Relaxed structures: Fm-3m Ir(111) on Fm-3m VH2(111)

9 cells of Ir(111) on 7 of VH2(111), with [01-1] along [2-31]; the film is strained by −3.8% and −3.8% in the plane and +2.1% along its normal. The learned potential PET-MAD placed the film on the substrate, for up to three pairs of terminations. DFT then relaxed up to 6 Å on each side of the interface, with the rest of the substrate held and the rest of the film rigid, and the same atoms of each slab alone.

The interface (H56Ir54V28), relaxed in r2SCAN+rVV10:
138
Lattice="-1.4785 7.6824 0 -5.9139 -5.1216 0 0 0 34.56" pbc="T T F"
H -5.914 -3.425 6.513
H -4.435 -0.864 6.513
H -1.478 -0.864 6.513
H -5.914 1.697 6.513
H -2.957 1.697 6.513
H -4.435 4.258 6.513
H -1.478 4.258 6.513
V -4.434 -2.569 7.281
V -5.913 -0.009 7.281
V -2.956 -0.008 7.281
V -4.434 2.552 7.281
V -1.477 2.552 7.281
V -2.956 5.113 7.281
V -1.477 7.674 7.281
H -5.915 -1.716 7.807
H -2.958 -1.716 7.807
H -4.437 0.845 7.807
H -1.48 0.845 7.807
H -5.915 3.406 7.807
H -2.958 3.406 7.807
H -1.48 5.967 7.807
H -4.437 -2.563 9.021
H -5.916 -0.002 9.021
H -2.959 -0.002 9.021
H -0.002 -0.002 9.021
H -4.437 2.558 9.021
H -1.48 2.558 9.021
H -2.959 5.119 9.021
V -5.916 -1.708 9.629
V -2.959 -1.708 9.629
V -4.438 0.853 9.629
V -1.481 0.852 9.629
V -5.916 3.413 9.629
V -2.959 3.413 9.629
V -1.481 5.974 9.629
H -5.916 -3.417 10.221
H -4.438 -0.856 10.221
H -1.481 -0.856 10.221
H -5.916 1.705 10.221
H -2.959 1.705 10.221
H -4.438 4.265 10.221
H -1.481 4.265 10.221
H -5.916 -1.71 11.438
H -2.96 -1.698 11.435
H -4.424 0.849 11.429
H -1.47 0.846 11.435
H -5.924 3.401 11.429
H -2.963 3.424 11.429
H -1.49 5.966 11.436
V -5.913 -3.428 12.033
V -1.48 -0.856 12.029
V -4.429 -0.849 12.033
V -5.916 1.683 12.008
V -2.941 1.715 12.006
V -4.454 4.275 12.007
V -1.491 4.268 12.034
H -4.445 -2.559 12.649
H -4.437 2.558 12.558
H -1.472 2.563 12.649
H -5.915 -0.012 12.65
H -2.949 0.009 12.655
H -2.973 5.122 12.656
H -1.476 7.666 12.655
H -1.482 -0.857 13.816
H -5.909 1.671 13.823
H -2.933 1.726 13.822
H -4.471 4.277 13.823
H -5.98 -3.468 13.863
H -4.364 -0.887 13.864
H -1.492 4.345 13.864
V -4.437 2.558 14.389
V -4.501 -2.643 14.5
V -5.817 -0.016 14.502
V -2.873 0.051 14.534
V -1.518 2.65 14.499
V -3.05 5.169 14.534
V -1.479 7.576 14.533
H -5.917 -1.709 14.978
H -3.079 -1.723 15.045
H -4.356 0.867 15.026
H -1.432 0.958 15.04
H -5.944 3.332 15.023
H -3.013 3.476 15.025
H -1.409 5.878 15.047
Ir -1.487 -0.851 16.637
Ir -5.926 -1.704 16.719
Ir -3.43 -2.568 16.849
Ir -6.421 0.887 16.849
Ir -4.446 2.564 16.847
Ir -5.424 -4.249 16.885
Ir -3.971 0.001 16.882
Ir -2.006 1.69 16.851
Ir -2.464 4.256 16.884
Ir -4.446 -1.43 19.104
Ir -2.485 0.266 19.121
Ir -4.95 1.14 19.125
Ir -0.513 1.993 19.102
Ir -2.968 2.833 19.127
Ir -5.424 3.703 19.126
Ir -0.991 4.556 19.104
Ir -3.443 5.404 19.119
Ir -1.5 7.129 19.123
Ir -4.942 -2.844 21.367
Ir -2.968 -1.146 21.376
Ir -5.43 -0.286 21.367
Ir -1.004 0.575 21.375
Ir -3.463 1.418 21.37
Ir -5.929 2.282 21.371
Ir -1.489 3.133 21.366
Ir -3.949 3.986 21.369
Ir -1.975 5.695 21.377
Ir -5.434 -4.271 23.633
Ir -3.463 -2.564 23.633
Ir -5.927 -1.711 23.633
Ir -1.492 -0.857 23.633
Ir -3.956 -0.003 23.633
Ir -6.42 0.85 23.633
Ir -1.984 1.704 23.633
Ir -4.448 2.557 23.633
Ir -2.477 4.265 23.633
Ir -4.445 -1.424 25.873
Ir -2.474 0.283 25.873
Ir -4.938 1.137 25.873
Ir -0.502 1.99 25.873
Ir -2.966 2.844 25.873
Ir -5.431 3.698 25.873
Ir -0.995 4.551 25.873
Ir -3.459 5.405 25.873
Ir -1.488 7.112 25.873
Ir -4.937 -2.845 28.092
Ir -2.966 -1.138 28.092
Ir -5.43 -0.285 28.092
Ir -0.995 0.569 28.092
Ir -3.459 1.422 28.092
Ir -5.923 2.276 28.092
Ir -1.488 3.13 28.092
Ir -3.952 3.983 28.092
Ir -1.98 5.69 28.092

The strained slab of Fm-3m Ir(111) alone (Ir54), relaxed in r2SCAN+rVV10:
54
Lattice="-1.4785 7.6824 0 -5.9139 -5.1216 0 0 0 25.6" pbc="T T F"
Ir -5.434 -4.263 7.193
Ir -3.463 -2.555 7.193
Ir -5.927 -1.702 7.193
Ir -1.491 -0.848 7.193
Ir -3.955 0.005 7.193
Ir -6.42 0.859 7.193
Ir -1.984 1.712 7.193
Ir -4.448 2.566 7.193
Ir -2.477 4.273 7.193
Ir -4.449 -1.419 9.416
Ir -2.478 0.288 9.416
Ir -4.942 1.142 9.416
Ir -0.507 1.995 9.416
Ir -2.971 2.849 9.416
Ir -5.435 3.702 9.416
Ir -1 4.556 9.416
Ir -3.464 5.41 9.416
Ir -1.492 7.117 9.416
Ir -4.942 -2.841 11.669
Ir -2.97 -1.133 11.669
Ir -5.435 -0.28 11.669
Ir -0.999 0.574 11.669
Ir -3.463 1.427 11.669
Ir -5.927 2.281 11.669
Ir -1.492 3.134 11.669
Ir -3.956 3.988 11.669
Ir -1.985 5.695 11.669
Ir -5.436 -4.264 13.932
Ir -3.465 -2.557 13.932
Ir -5.929 -1.703 13.932
Ir -1.494 -0.849 13.932
Ir -3.958 0.004 13.932
Ir -6.422 0.858 13.932
Ir -1.987 1.711 13.932
Ir -4.451 2.565 13.932
Ir -2.479 4.272 13.932
Ir -4.447 -1.416 16.172
Ir -2.476 0.291 16.172
Ir -4.94 1.144 16.172
Ir -0.505 1.998 16.172
Ir -2.969 2.852 16.172
Ir -5.433 3.705 16.172
Ir -0.997 4.559 16.172
Ir -3.462 5.412 16.172
Ir -1.49 7.12 16.172
Ir -4.939 -2.838 18.391
Ir -2.968 -1.131 18.391
Ir -5.432 -0.277 18.391
Ir -0.997 0.576 18.391
Ir -3.461 1.43 18.391
Ir -5.925 2.284 18.391
Ir -1.49 3.137 18.391
Ir -3.954 3.991 18.391
Ir -1.982 5.698 18.391
